Relaxed point defects in Pt3P5Sb (P3)

Each is one defect in a periodic cell, named by the atoms that it adds and removes. Nearby atoms may have rearranged, and its site needn't be the most stable one. Unless it was free, the lattice is the bulk crystal's, which may come from another functional.

One interstitial Sb atom (P60Pt36Sb13, charge -1), loosely relaxed in r2SCAN:
109
Lattice="8.2884 0 -10.1761 -4.1442 7.178 -10.1761 4.1442 7.178 10.1761" pbc="T T T"
P 4.135 7.194 -16.565
Sb 4.149 7.211 -14.08
Pt 4.051 4.757 -13.375
Pt 6.304 8.379 -13.376
Pt 2.044 8.477 -13.363
P 1.125 6.565 -12.178
P 5.075 10.126 -12.168
P 6.11 4.931 -12.127
P 7.357 1.89 -11.392
P 2.914 5.507 -11.428
P -2.101 7.031 -11.409
P 6.184 7.032 -11.383
P 3.253 9.128 -11.414
P 7.072 12.662 -11.412
Pt 2.05 3.626 -10.203
Pt -0.048 7.217 -10.182
Pt 4.112 7.251 -10.181
Pt 8.26 0.013 -10.146
Pt 6.208 3.619 -10.13
Pt 6.184 10.819 -10.139
Pt 8.181 7.223 -10.014
P -0.045 4.81 -9.643
P 4.143 12.009 -9.563
P 8.242 4.816 -9.524
P 2.025 7.437 -9.007
P 5.051 5.376 -8.898
P 5.248 8.96 -8.866
P 3.276 4.256 -8.31
P 6.226 2.255 -8.179
P -1.2 7.891 -8.188
P 2.034 9.464 -8.187
P 7.383 11.469 -8.17
P 7.025 7.91 -8.103
P -0.05 4.821 -7.457
P 4.133 12.019 -7.367
P 8.248 4.806 -7.33
Pt 2.059 6.005 -7.176
Pt 4.189 2.358 -7.062
Pt -0.022 9.588 -6.996
Pt 8.246 9.61 -6.978
Pt -2.068 6.077 -6.892
Pt 4.038 9.62 -6.871
Pt 6.261 13.132 -6.863
Pt 8.195 2.389 -6.842
Pt 6.18 6.085 -6.835
P 4.094 7.236 -6.415
Sb 2.041 2.284 -5.578
P 2.638 4.608 -5.595
Sb 0.967 7.714 -5.502
Sb 1.093 11.348 -5.457
Sb 5.089 0.59 -5.444
Sb 5.168 4.166 -5.394
Sb 9.181 7.753 -5.445
Sb -2.073 9.684 -5.441
Sb 6.185 9.708 -5.443
Sb 9.406 11.336 -5.438
P 3.113 10.259 -4.652
P -1.059 2.946 -4.638
P 7.25 3.017 -4.596
P 10.337 4.803 -4.609
P -1.023 6.562 -4.607
P 7.211 6.58 -4.594
P 6.188 11.997 -4.607
P 3.103 13.796 -4.604
Sb 4.105 7.169 -3.876
P 2.05 5.031 -3.719
Pt 8.301 4.809 -3.293
Pt 2.07 8.614 -3.264
Pt 4.126 12.014 -3.328
Pt 2.125 1.233 -3.183
Pt -0.19 4.661 -3.217
Pt 6.269 8.39 -3.211
Pt 10.288 8.455 -3.202
Pt -0.077 11.938 -3.202
Pt 4.236 4.691 -2.935
P -0.016 9.622 -2.667
P 8.261 9.596 -2.679
P 4.16 2.386 -2.623
Sb 1.102 6.625 -1.979
P 9.432 6.55 -1.984
P 5.051 10.135 -2.018
P 2.039 12.132 -2.005
P 0.88 2.916 -1.945
P 6.31 4.955 -1.928
P 6.236 7.051 -1.219
P 3.248 9.125 -1.245
P 3.076 5.435 -1.032
P 4.134 2.416 -0.468
P -0.04 9.611 -0.483
P 8.281 9.596 -0.518
Pt 8.279 7.194 0.024
Pt 2.056 10.8 0.012
Pt 2.034 3.615 0.089
Pt 6.253 3.654 0.059
Pt 4.153 7.226 0.073
P 1.114 1.746 1.316
P 5.058 5.36 1.32
P 10.357 7.332 1.3
P 2.029 7.351 1.333
P 5.285 8.962 1.264
P 0.897 12.519 1.291
P 3.242 4.287 2.029
P 7.091 7.886 1.959
P 2.007 9.454 1.992
Pt 2.101 5.947 3.326
Pt 6.212 6.1 3.303
Pt 4.006 9.57 3.25
P 4.105 7.205 3.776
Sb 4.119 7.216 6.276

One interstitial Sb atom (P60Pt36Sb13, charge -3), loosely relaxed in r2SCAN:
109
Lattice="8.2884 0 -10.1761 -4.1442 7.178 -10.1761 4.1442 7.178 10.1761" pbc="T T T"
Pt 4.136 7.173 -20.329
P 4.147 7.154 -16.569
Sb 4.146 7.14 -14.082
Pt 4.11 4.683 -13.374
Pt 6.301 8.328 -13.38
Pt 2.071 8.446 -13.361
P 6.223 4.864 -12.178
P 5.095 10.069 -12.188
P 1.249 6.612 -12.064
P 7.397 1.874 -11.419
P 2.982 5.443 -11.391
P 6.258 6.948 -11.428
P -2.07 7.006 -11.383
P 3.302 9.037 -11.418
P 7.094 12.633 -11.397
Pt 4.204 7.122 -10.181
Pt 2.069 10.729 -10.208
Pt 6.234 10.753 -10.184
Pt 2.085 3.592 -10.092
Pt 6.239 3.568 -10.145
Pt 0.013 7.157 -10.116
P 4.16 11.947 -9.709
P 8.288 4.735 -9.571
P 0.014 4.777 -9.546
P 5.389 8.83 -8.998
P 5.084 5.294 -8.877
P 2.101 7.252 -8.901
P 2.031 9.348 -8.275
P 6.211 2.214 -8.175
P 3.283 4.25 -8.154
P -1.201 7.819 -8.19
P 7.15 7.825 -8.2
P 7.417 11.413 -8.198
P 4.271 12.107 -7.525
P 0.004 4.782 -7.35
P 8.298 4.755 -7.379
Pt 4.082 9.475 -7.193
Pt 4.162 2.372 -6.997
Pt -0.025 9.509 -7.047
Pt 8.289 9.557 -7.01
Pt 8.209 2.352 -6.87
Pt 2.145 5.903 -6.858
Pt -2.055 6.038 -6.879
Pt 6.262 6.028 -6.875
Pt 6.309 13.104 -6.914
P 4.163 7.175 -6.411
P 3.029 11.215 -6.06
Sb 0.654 11.544 -5.616
Sb 2.081 2.442 -5.47
Sb 5.279 4.115 -5.453
Sb 9.229 7.709 -5.467
Sb -2.072 9.638 -5.453
Sb 6.149 9.634 -5.487
Sb 9.392 11.292 -5.458
Sb 5.04 0.481 -5.41
Sb 0.978 7.754 -5.449
P -1.046 2.957 -4.632
P 7.257 2.961 -4.62
P 2.064 4.739 -4.622
P 10.338 4.775 -4.596
P -1.005 6.548 -4.632
P 7.261 6.538 -4.613
P 6.214 11.974 -4.57
P 3.057 13.698 -4.453
Sb 3.469 10.025 -4.071
Sb 4.149 7.127 -3.898
Pt -0.007 4.73 -3.313
Pt 8.289 4.749 -3.316
Pt 2.155 1.205 -3.173
Pt 4.094 4.673 -3.208
Pt 6.337 8.303 -3.178
Pt 10.331 8.424 -3.212
Pt 1.932 8.301 -3.071
Pt -0.012 11.869 -3.128
Pt 4.211 12.175 -3.018
P 4.155 2.359 -2.667
P 8.296 9.544 -2.667
P -0.014 9.531 -2.648
P 0.911 2.902 -1.997
P 6.207 4.886 -2.016
P 1.116 6.404 -1.967
P 9.456 6.5 -2.003
P 5.159 10.071 -1.903
P 2.088 12.094 -1.935
P 2.933 5.394 -1.243
P 6.225 6.965 -1.239
P 3.276 9.035 -1.172
P 4.138 2.365 -0.51
P 0.019 9.53 -0.489
P 8.302 9.567 -0.501
Pt 2.042 3.558 0.02
Pt 0.015 7.091 0.034
Pt 4.132 7.128 0.005
Pt 8.291 7.162 -0.012
Pt 2.105 10.758 0.05
P 5.036 5.264 1.193
P 1.142 1.702 1.295
P 2.082 7.278 1.284
P 10.373 7.314 1.271
P 5.286 8.911 1.294
P 0.925 12.479 1.285
P 3.248 4.226 1.939
P 7.141 7.909 1.931
P 2.067 9.381 2.003
Pt 6.241 6.146 3.058
Pt 2.118 5.911 3.265
Pt 4.051 9.547 3.309
P 4.157 7.162 3.753
Sb 4.171 7.157 6.276

One interstitial Sb atom (P60Pt36Sb13, charge +2, atomic moments summing to 0.7 μB), loosely relaxed in r2SCAN:
109
Lattice="8.2884 0 -10.1761 -4.1442 7.178 -10.1761 4.1442 7.178 10.1761" pbc="T T T"
P 4.127 7.204 -16.633
Sb 4.114 7.219 -14.146
Pt 2.018 8.52 -13.465
Pt 4.046 4.754 -13.447
Pt 6.276 8.381 -13.43
P 1.095 6.58 -12.261
P 6.185 4.935 -12.244
P 5.083 10.113 -12.209
P 2.84 5.451 -11.538
P -2.082 7.05 -11.477
P 6.198 7.007 -11.491
P 3.235 9.097 -11.494
P 7.125 12.706 -11.47
P 7.406 1.947 -11.447
Pt 4.013 7.121 -10.29
Pt 6.213 3.62 -10.201
Pt -0.042 7.205 -10.224
Pt 6.245 10.884 -10.245
P -0.055 4.823 -9.658
P 8.309 4.801 -9.708
P 4.146 12.001 -9.627
P 4.798 5.251 -9.113
P 1.994 7.336 -8.963
Sb 5.244 8.922 -8.929
P 3.101 4.222 -8.251
P 7.385 7.904 -8.306
P 6.193 2.256 -8.231
P -1.194 7.9 -8.248
P 2.012 9.452 -8.233
P 7.409 11.503 -8.249
P 8.526 4.664 -7.542
P -0.065 4.811 -7.457
P 4.127 12.012 -7.413
Pt 4.111 2.402 -7.066
P 5.288 5.967 -7.114
Pt -0.033 9.611 -7.06
Pt 8.328 9.656 -7.056
Pt 8.227 2.387 -6.954
Pt 1.993 5.95 -6.927
Pt -2.069 6.096 -6.941
Pt 6.263 13.131 -6.931
Pt 3.953 9.639 -6.816
Pt 7.339 6.379 -6.61
P 3.807 7.327 -6.394
Sb 5.075 0.578 -5.522
Sb 2.049 2.526 -5.515
Sb 5.175 4.096 -5.463
Sb 0.864 7.781 -5.491
Sb 9.321 7.835 -5.463
Sb -2.081 9.712 -5.491
Sb 6.216 9.693 -5.505
Sb 1.088 11.364 -5.512
Sb 9.401 11.383 -5.491
P -1.047 3.037 -4.666
P 7.278 3.075 -4.676
P 2.02 4.819 -4.666
P -1.075 6.591 -4.657
P 6.174 11.992 -4.673
P 3.094 13.795 -4.673
P 10.357 4.824 -4.624
P 3.048 10.232 -4.618
P 7.385 6.657 -4.325
Sb 4.159 7.224 -3.92
Pt -0.014 4.816 -3.373
Pt 4.097 12.013 -3.373
Pt 2.139 1.229 -3.266
Pt 4.079 4.769 -3.25
Pt 8.338 4.828 -3.262
Pt 2.019 8.49 -3.264
Pt -0.065 11.95 -3.261
Pt 6.297 8.431 -3.193
Pt 10.345 8.515 -3.202
P 4.123 2.436 -2.728
P -0.023 9.61 -2.74
P 8.275 9.629 -2.693
P 0.926 2.963 -2.059
P 1.155 6.551 -2.092
P 5.02 10.15 -2.061
P 2.038 12.14 -2.055
P 6.21 4.951 -2.012
P 9.472 6.578 -1.986
P 2.941 5.496 -1.307
P 6.214 7.045 -1.252
P 3.228 9.105 -1.3
P 4.143 2.429 -0.565
P 0.003 9.622 -0.587
P 8.253 9.601 -0.54
Pt 2.071 3.633 -0.063
Pt 0.029 7.181 -0.097
Pt 6.111 10.798 -0.05
Pt -0.004 0.054 -0.035
Pt 6.229 3.622 -0.024
Pt 4.136 7.21 -0.035
Pt 8.27 7.197 -0.007
Pt 2.068 10.811 -0.045
P 1.151 1.764 1.221
P 5.075 5.362 1.235
P 2.095 7.342 1.209
P 10.356 7.34 1.241
P 5.258 8.936 1.234
P 0.921 12.553 1.226
P 3.277 4.288 1.911
P 7.082 7.896 1.933
P 2.068 9.452 1.924
Pt 2.167 5.951 3.223
Pt 4.045 9.589 3.24
Pt 6.23 6.106 3.251
P 4.148 7.226 3.726
Sb 4.141 7.227 6.22

One interstitial Sb atom (P60Pt36Sb13, charge +4, atomic moments summing to 0.7 μB), loosely relaxed in r2SCAN:
109
Lattice="8.2884 0 -10.1761 -4.1442 7.178 -10.1761 4.1442 7.178 10.1761" pbc="T T T"
P 4.156 7.199 -16.566
Sb 4.163 7.194 -14.068
Pt 6.303 8.366 -13.37
Pt 2.053 8.465 -13.366
Pt 4.13 4.722 -13.345
P 6.231 4.919 -12.152
P 5.081 10.104 -12.182
P 1.332 6.705 -11.971
P 7.39 1.895 -11.405
P 6.24 7.01 -11.404
P -2.088 7.068 -11.352
P 3.284 9.086 -11.401
P 7.062 12.654 -11.405
P 3.022 5.442 -11.349
Pt 2.084 10.769 -10.173
Pt 6.207 10.782 -10.169
Pt 8.263 0.024 -10.134
Pt 2.082 3.587 -10.08
Pt 6.239 3.599 -10.145
Pt 0 7.19 -10.087
Pt 4.179 7.18 -10.136
Pt 8.285 7.152 -10.149
P 4.145 11.956 -9.684
P 8.285 4.779 -9.579
P -0.005 4.786 -9.512
P 5.089 5.326 -8.871
P 2.093 7.302 -8.851
P 5.313 8.91 -8.9
P 6.202 2.24 -8.184
P 3.276 4.275 -8.156
P 7.121 7.847 -8.195
P -1.21 7.864 -8.168
P 2.032 9.406 -8.216
P 7.406 11.417 -8.209
P 4.089 12.014 -7.514
P 8.291 4.784 -7.372
P 0.004 4.79 -7.324
Pt 4.152 2.403 -7.012
Pt 8.305 9.539 -7.032
Pt -0.034 9.569 -7.024
Pt 8.193 2.379 -6.864
Pt 6.249 6.053 -6.867
Pt 4.031 9.486 -6.933
Pt 6.314 13.109 -6.913
Pt 2.139 5.915 -6.847
Pt -2.05 6.067 -6.85
P 4.155 7.139 -6.398
Sb 5.121 0.595 -5.459
Sb 2.081 2.504 -5.458
Sb 0.91 7.719 -5.476
Sb 9.238 7.725 -5.45
Sb 6.251 9.551 -5.484
Sb -2.078 9.666 -5.453
Sb 9.45 11.282 -5.471
Sb 0.999 11.376 -5.498
Sb 5.26 4.138 -5.447
Pt 4.299 11.771 -5.108
P 2.866 9.931 -4.87
P 6.614 11.883 -4.845
P -1.02 2.978 -4.578
P 7.248 2.994 -4.609
P 2.064 4.78 -4.585
P 10.334 4.779 -4.607
P -1.036 6.57 -4.576
P 7.265 6.564 -4.607
Sb 4.142 7.157 -3.901
Pt 0.004 4.785 -3.3
Pt 8.283 4.782 -3.318
Pt 2.138 1.194 -3.183
Pt 4.09 4.713 -3.193
Pt 6.301 8.337 -3.189
Pt 2.038 8.453 -3.19
Pt 10.322 8.45 -3.189
Pt -0.083 11.912 -3.198
P 4.131 2.394 -2.656
P -0.011 9.568 -2.653
Sb 4.146 11.978 -2.68
P 8.299 9.566 -2.644
P 0.914 2.925 -1.983
P 6.206 4.899 -2.008
P 1.152 6.523 -1.983
P 9.426 6.532 -2
P 5.137 9.868 -1.797
P 1.824 12.151 -1.813
P 2.942 5.445 -1.237
P 6.218 6.971 -1.226
P 3.212 9.024 -1.176
P 4.134 2.409 -0.488
P -0.009 9.559 -0.484
P 8.305 9.574 -0.479
Pt 2.046 3.602 0.026
Pt 4.118 7.148 0.03
Pt 8.271 7.164 0.01
Pt 2.057 10.764 0.087
P 1.122 1.746 1.306
P 5.036 5.306 1.252
P 2.067 7.282 1.298
P 10.344 7.326 1.28
P 5.276 8.907 1.325
P 0.906 12.516 1.328
P 3.236 4.255 1.98
P 7.111 7.887 1.96
P 2.075 9.38 2.008
Pt 6.178 6.106 3.207
Pt 2.122 5.912 3.305
Pt 4.054 9.553 3.327
P 4.102 7.189 3.767
P 7.156 6.724 5.349
Sb 4.129 7.197 6.267

One interstitial Sb atom (P60Pt36Sb13, charge -2, atomic moments summing to 0.7 μB), loosely relaxed in r2SCAN:
109
Lattice="8.2884 0 -10.1761 -4.1442 7.178 -10.1761 4.1442 7.178 10.1761" pbc="T T T"
Pt 4.154 7.18 -20.32
P 4.198 7.176 -16.541
Sb 4.163 7.156 -14.059
Pt 4.092 4.698 -13.387
Pt 6.313 8.33 -13.348
Pt 2.066 8.43 -13.339
P 6.209 4.88 -12.171
P 1.188 6.541 -12.121
P 5.088 10.066 -12.149
P 7.405 1.881 -11.408
P 2.962 5.44 -11.41
P -2.053 6.987 -11.385
P 6.25 6.957 -11.397
P 3.285 9.034 -11.386
P 7.096 12.636 -11.373
Pt 4.177 7.12 -10.157
Pt 2.108 10.743 -10.163
Pt 2.053 3.599 -10.15
Pt 6.241 3.579 -10.144
Pt 0.011 7.129 -10.125
Pt 8.294 7.085 -10.119
Pt 6.221 10.765 -10.137
P 4.171 12.015 -9.748
P 8.304 4.731 -9.558
P -0.003 4.765 -9.568
P 5.082 5.284 -8.869
P 2.082 7.227 -8.871
P 5.329 8.832 -8.907
P 6.23 2.243 -8.164
P 3.264 4.226 -8.183
P -1.159 7.821 -8.166
P 7.129 7.804 -8.174
P 2.1 9.37 -8.17
P 7.41 11.421 -8.17
P 4.254 12.634 -7.675
P 8.328 4.737 -7.368
P -0.012 4.76 -7.374
Pt 4.154 2.378 -7.001
Pt 0.006 9.521 -7.005
Pt 8.298 9.542 -6.994
Pt 8.246 2.352 -6.85
Pt -2.042 6.029 -6.869
Pt 4.144 9.097 -6.919
P 3.181 11.119 -6.93
Pt 6.356 13.169 -6.896
Pt 2.115 5.811 -6.834
Pt 6.286 5.945 -6.842
P 4.161 6.892 -6.326
Sb 2.073 2.435 -5.457
Sb 6.212 9.622 -5.474
Sb 9.403 11.292 -5.451
Sb 0.924 11.443 -5.495
Sb 5.085 0.545 -5.411
Sb 5.279 4.072 -5.407
Sb 0.964 7.684 -5.431
Sb 9.225 7.699 -5.447
Sb -2.035 9.637 -5.428
P -1.048 2.963 -4.621
P 7.28 2.954 -4.587
P 2.056 4.71 -4.572
P 10.359 4.757 -4.586
P -1.021 6.529 -4.59
P 7.258 6.528 -4.601
Sb 3.115 10.132 -4.563
P 6.205 11.952 -4.629
P 3.083 13.738 -4.558
Sb 4.128 7.106 -3.848
Pt -0.006 4.718 -3.284
Pt 8.297 4.76 -3.295
Pt 2.163 1.172 -3.17
Pt 4.096 4.656 -3.161
Pt 6.299 8.334 -3.202
Pt 10.329 8.436 -3.206
Pt 4.213 12.047 -3.223
Pt 1.964 8.309 -3.08
Pt -0.071 11.883 -3.121
P 8.279 9.557 -2.686
P 4.154 2.345 -2.63
P -0.002 9.536 -2.623
P 0.932 2.89 -1.972
P 6.213 4.892 -1.983
P 1.113 6.414 -1.951
P 9.459 6.525 -2.005
P 5.083 10.09 -1.979
P 2.076 12.084 -1.962
P 2.931 5.398 -1.217
P 6.212 6.994 -1.25
P 3.246 9.053 -1.227
P 4.165 2.356 -0.466
P 0.006 9.535 -0.463
P 8.29 9.602 -0.525
Pt 8.278 7.228 -0.058
Pt 4.121 7.161 0.006
Pt 2.094 10.754 0.041
Pt 2.072 3.559 0.053
P 5.051 5.329 1.236
P 1.173 1.703 1.319
P 2.077 7.275 1.295
P 10.403 7.367 1.255
P 5.242 8.945 1.271
P 0.928 12.481 1.294
P 7.089 7.971 1.913
P 3.287 4.238 1.992
P 2.05 9.381 1.996
Pt 6.162 6.281 3.2
Pt 2.134 5.9 3.307
Pt 4.032 9.553 3.312
P 4.093 7.205 3.802
Sb 4.152 7.161 6.304

One interstitial P atom (P61Pt36Sb12, charge +1), loosely relaxed in r2SCAN:
109
Lattice="8.2884 0 -10.1761 -4.1442 7.178 -10.1761 4.1442 7.178 10.1761" pbc="T T T"
P 4.143 7.161 -16.601
Sb 4.149 7.167 -14.111
Pt 4.093 4.686 -13.42
Pt 6.307 8.34 -13.419
Pt 2.097 8.511 -13.389
P 6.208 4.9 -12.209
P 5.095 10.093 -12.21
P 1.239 6.727 -12.086
P 2.942 5.477 -11.457
P 6.236 6.987 -11.455
P 7.398 1.879 -11.435
P -2.095 6.985 -11.351
P 3.296 9.08 -11.439
P 7.061 12.639 -11.425
Pt 2.059 3.609 -10.202
Pt 6.237 3.581 -10.195
Pt 4.171 7.17 -10.193
Pt 2.102 10.755 -10.19
Pt 6.214 10.766 -10.184
Pt 8.252 0.014 -10.145
Pt 0.02 7.202 -10.088
P -0.005 4.794 -9.604
P 8.292 4.762 -9.626
P 4.153 11.941 -9.628
P 5.075 5.314 -8.938
P 2.099 7.308 -8.895
P 5.318 8.891 -8.937
P 6.217 2.228 -8.224
P 3.258 4.259 -8.243
P 7.137 7.832 -8.244
P -1.183 7.869 -8.165
P 2.076 9.404 -8.215
P 7.412 11.401 -8.212
P 0.016 4.767 -7.403
P 8.304 4.768 -7.425
P 4.143 11.949 -7.434
Pt 4.17 2.413 -7.08
Pt 8.341 9.518 -7.061
Pt 0.033 9.577 -7.008
Pt 8.214 2.372 -6.906
Pt 2.142 5.902 -6.908
Pt -2.046 6.045 -6.886
Pt 6.257 6.036 -6.922
Pt 4.085 9.5 -6.945
Pt 6.264 13.066 -6.91
P 4.162 7.127 -6.452
Sb 6.287 9.498 -5.57
Sb 5.149 0.601 -5.511
Sb 2.116 2.477 -5.51
Sb 5.275 4.124 -5.49
Sb 0.941 7.702 -5.496
Sb 9.273 7.7 -5.493
Sb -2.054 9.664 -5.493
Sb 9.445 11.269 -5.498
Sb 1.157 11.358 -5.45
P 3.111 9.97 -4.77
P 7.276 3.005 -4.672
P 10.344 4.769 -4.657
P 7.298 6.524 -4.672
P 6.361 11.788 -4.74
P -1.009 2.961 -4.636
P 2.065 4.757 -4.629
P -1.025 6.551 -4.636
Sb 4.154 7.129 -3.956
P 4.549 11.226 -3.597
Pt 8.299 4.766 -3.365
Pt 0.002 4.765 -3.341
Pt 6.341 8.257 -3.253
Pt 2.156 1.216 -3.214
Pt 4.096 4.696 -3.231
Pt 2.044 8.416 -3.244
Pt 10.343 8.436 -3.228
Pt -0.112 11.89 -3.199
Pt 3.567 13.023 -3.011
P 4.155 2.395 -2.678
P -0.004 9.548 -2.698
P 8.305 9.53 -2.699
P 0.925 2.912 -2.011
P 6.224 4.872 -2.036
P 1.159 6.502 -2.029
P 9.436 6.514 -2.027
P 5.17 9.873 -1.979
P 1.824 12.083 -1.868
P 2.952 5.433 -1.276
P 6.247 6.942 -1.267
P 3.236 9.05 -1.276
P 4.15 2.393 -0.509
P 0.003 9.544 -0.526
P 8.299 9.561 -0.536
Pt 2.063 3.589 0.002
Pt 0.004 7.133 -0.021
Pt 4.149 7.149 -0.029
Pt 8.284 7.144 -0.009
Pt 2.07 10.753 0.04
P 5.062 5.294 1.227
P 2.091 7.276 1.247
P 1.149 1.731 1.282
P 10.349 7.296 1.278
P 5.293 8.902 1.251
P 0.912 12.489 1.294
P 7.121 7.877 1.924
P 3.274 4.238 1.957
P 2.1 9.367 1.965
Pt 6.211 6.078 3.189
Pt 2.141 5.892 3.256
Pt 4.083 9.525 3.28
P 4.131 7.155 3.741
P 7.144 6.832 5.229
Sb 4.151 7.166 6.253

One interstitial P atom (P61Pt36Sb12, charge +3), loosely relaxed in r2SCAN:
109
Lattice="8.2884 0 -10.1761 -4.1442 7.178 -10.1761 4.1442 7.178 10.1761" pbc="T T T"
P 4.191 7.19 -16.616
Sb 4.147 7.163 -14.13
Pt 4.104 4.704 -13.408
Pt 6.3 8.332 -13.425
Pt 2.047 8.45 -13.422
P 6.216 4.87 -12.224
P 1.157 6.535 -12.209
P 5.074 10.081 -12.229
P 7.404 1.878 -11.459
P 2.934 5.417 -11.474
P 6.243 6.952 -11.482
P 3.265 9.046 -11.482
P -2.074 7.018 -11.446
P 7.085 12.632 -11.448
Pt 6.237 3.572 -10.199
Pt -0.028 7.124 -10.209
Pt 4.149 7.104 -10.245
Pt 8.278 7.114 -10.182
Pt 2.105 10.745 -10.199
Pt 6.205 10.775 -10.199
P 4.147 11.971 -9.676
P 8.29 4.748 -9.623
P -0.019 4.751 -9.624
P 5.377 8.793 -9.114
P 5.063 5.269 -8.952
P 2.036 7.158 -9.002
P 1.958 9.247 -8.383
P 6.219 2.24 -8.222
P 3.251 4.213 -8.239
P -1.179 7.832 -8.227
P 7.125 7.818 -8.217
P 7.405 11.455 -8.233
P 3.94 8.992 -7.464
P 4.227 12.309 -7.539
P -0.016 4.751 -7.42
P 8.3 4.762 -7.422
Pt 4.142 2.38 -7.049
Pt 0.038 9.519 -7.04
Pt 8.252 9.56 -7.049
Pt 6.338 13.204 -6.973
Pt 8.233 2.37 -6.917
Pt 2.1 5.85 -6.925
Pt -2.038 6.039 -6.913
Pt 6.243 6.018 -6.928
P 4.127 6.972 -6.474
Pt 4.022 10.624 -6.035
Sb 5.106 0.571 -5.496
Sb 2.07 2.473 -5.506
Sb 5.274 4.101 -5.488
Sb 0.953 7.685 -5.463
Sb 9.229 7.707 -5.497
Sb -2.047 9.65 -5.5
Sb 1.112 11.292 -5.504
Sb 9.416 11.301 -5.493
Sb 6.332 9.717 -5.363
P -1.043 2.96 -4.656
P 7.269 2.972 -4.659
P 2.05 4.753 -4.644
P 10.36 4.762 -4.646
P -1.033 6.539 -4.646
P 7.259 6.54 -4.645
P 6.223 12.034 -4.64
P 3.119 13.782 -4.633
P 2.885 10.185 -4.172
Sb 4.116 7.194 -3.946
Pt 8.291 4.761 -3.354
Pt -0.008 4.749 -3.348
Pt 4.09 4.717 -3.254
Pt 4.107 11.998 -3.289
Pt 2.154 1.179 -3.244
Pt 6.285 8.339 -3.22
Pt 10.328 8.433 -3.245
Pt -0.068 11.889 -3.224
Pt 1.975 8.386 -3.124
P 4.144 2.386 -2.718
P -0.047 9.54 -2.665
P 8.292 9.547 -2.7
P 0.929 2.902 -2.031
P 6.204 4.899 -2.038
P 1.131 6.454 -2.001
P 9.436 6.516 -2.041
P 5.056 10.069 -2.001
P 2.032 12.104 -1.985
P 2.946 5.424 -1.271
P 6.216 6.981 -1.264
P 3.244 9.028 -1.211
P 4.129 2.372 -0.557
P -0.003 9.547 -0.516
P 8.286 9.562 -0.541
Pt 2.068 3.579 -0.008
Pt 4.135 7.154 -0.005
Pt 8.277 7.167 -0.04
Pt 2.079 10.752 0.003
Pt 6.191 10.757 -0.015
P 10.385 7.347 1.215
P 0.93 12.493 1.249
P 1.155 1.722 1.255
P 5.069 5.309 1.253
P 2.061 7.275 1.26
P 5.266 8.901 1.259
P 7.102 7.885 1.93
P 3.273 4.231 1.962
P 2.041 9.382 1.968
Pt 6.24 6.101 3.248
Pt 2.127 5.898 3.265
Pt 4.044 9.53 3.27
P 4.126 7.161 3.742
Sb 4.146 7.166 6.233
Pt 4.148 7.176 10.153

One interstitial P atom (P61Pt36Sb12, charge -1), loosely relaxed in r2SCAN:
109
Lattice="8.2884 0 -10.1761 -4.1442 7.178 -10.1761 4.1442 7.178 10.1761" pbc="T T T"
P 4.164 7.196 -16.622
Sb 4.153 7.192 -14.123
Pt 4.096 4.723 -13.423
Pt 6.307 8.361 -13.419
Pt 2.067 8.479 -13.4
P 6.207 4.915 -12.212
P 5.081 10.105 -12.209
P 1.257 6.644 -12.108
P 7.394 1.899 -11.457
P 6.237 7.001 -11.454
P 7.072 12.655 -11.453
P 2.984 5.484 -11.421
P -2.103 7.01 -11.425
P 3.286 9.074 -11.442
Pt 8.265 0.036 -10.189
Pt 6.234 3.599 -10.198
Pt 4.19 7.174 -10.183
Pt 2.093 10.759 -10.195
Pt 6.215 10.786 -10.196
Pt 2.077 3.571 -10.142
Pt 0.016 7.187 -10.141
P -0.002 4.779 -9.599
P 8.289 4.779 -9.631
P 4.144 11.959 -9.597
P 5.08 5.323 -8.92
P 2.092 7.302 -8.915
P 5.318 8.917 -8.944
P 6.203 2.234 -8.234
P 3.276 4.27 -8.212
P -1.194 7.869 -8.214
P 7.122 7.864 -8.235
P 2.056 9.399 -8.239
P 7.413 11.43 -8.242
P 0.005 4.787 -7.397
P 8.293 4.787 -7.434
P 4.148 11.967 -7.337
Pt 4.155 2.404 -7.048
Pt 4.058 9.497 -6.989
Pt -0.008 9.565 -7.047
Pt 8.296 9.556 -7.045
Pt 6.327 13.121 -6.991
Pt 8.212 2.39 -6.923
Pt 2.138 5.912 -6.901
Pt 6.257 6.05 -6.919
Pt -2.044 6.063 -6.901
P 4.154 7.146 -6.442
Sb 5.135 0.57 -5.511
Sb 2.087 2.496 -5.509
Sb 5.274 4.139 -5.49
Sb 0.94 7.728 -5.504
Sb 9.229 7.718 -5.496
Sb 6.212 9.626 -5.512
Sb -2.068 9.675 -5.499
Sb 1.097 11.339 -5.506
Sb 9.415 11.303 -5.502
P 3.088 10.031 -4.83
P 6.352 11.996 -4.838
P 7.264 2.999 -4.665
P 10.331 4.782 -4.658
P 7.267 6.549 -4.658
P -1.038 2.99 -4.649
P 2.067 4.778 -4.642
P -1.024 6.572 -4.645
P 4.146 11.968 -4.63
Sb 4.148 7.168 -3.943
Pt -0.002 4.785 -3.352
Pt 8.287 4.78 -3.361
Pt 2.148 1.19 -3.249
Pt 4.092 4.71 -3.238
Pt 6.308 8.323 -3.227
Pt 2.038 8.445 -3.239
Pt 10.321 8.457 -3.24
Pt -0.093 11.906 -3.233
P 4.144 2.383 -2.697
P 0.001 9.57 -2.702
P 8.278 9.57 -2.702
Pt 4.133 11.986 -2.448
P 0.925 2.915 -2.035
P 6.216 4.898 -2.035
P 1.157 6.519 -2.029
P 9.428 6.528 -2.033
P 5.126 9.966 -1.942
P 1.908 12.105 -1.942
P 2.944 5.445 -1.279
P 6.22 6.973 -1.271
P 3.267 9.027 -1.243
P 4.145 2.391 -0.532
P 0.001 9.569 -0.534
P 8.29 9.571 -0.536
Pt 2.056 3.596 -0.016
Pt 4.123 7.137 -0.009
Pt 0.002 7.154 -0.019
Pt 8.272 7.162 -0.022
Pt 2.053 10.771 0.035
P 5.062 5.297 1.23
P 10.345 7.323 1.229
P 1.139 1.738 1.256
P 2.073 7.293 1.254
P 5.284 8.9 1.262
P 0.916 12.512 1.259
P 3.258 4.249 1.943
P 7.115 7.875 1.931
P 2.067 9.384 1.968
Pt 6.193 6.095 3.186
Pt 2.117 5.91 3.254
Pt 4.055 9.552 3.28
P 4.115 7.179 3.732
P 7.159 6.684 5.335
Sb 4.132 7.18 6.231
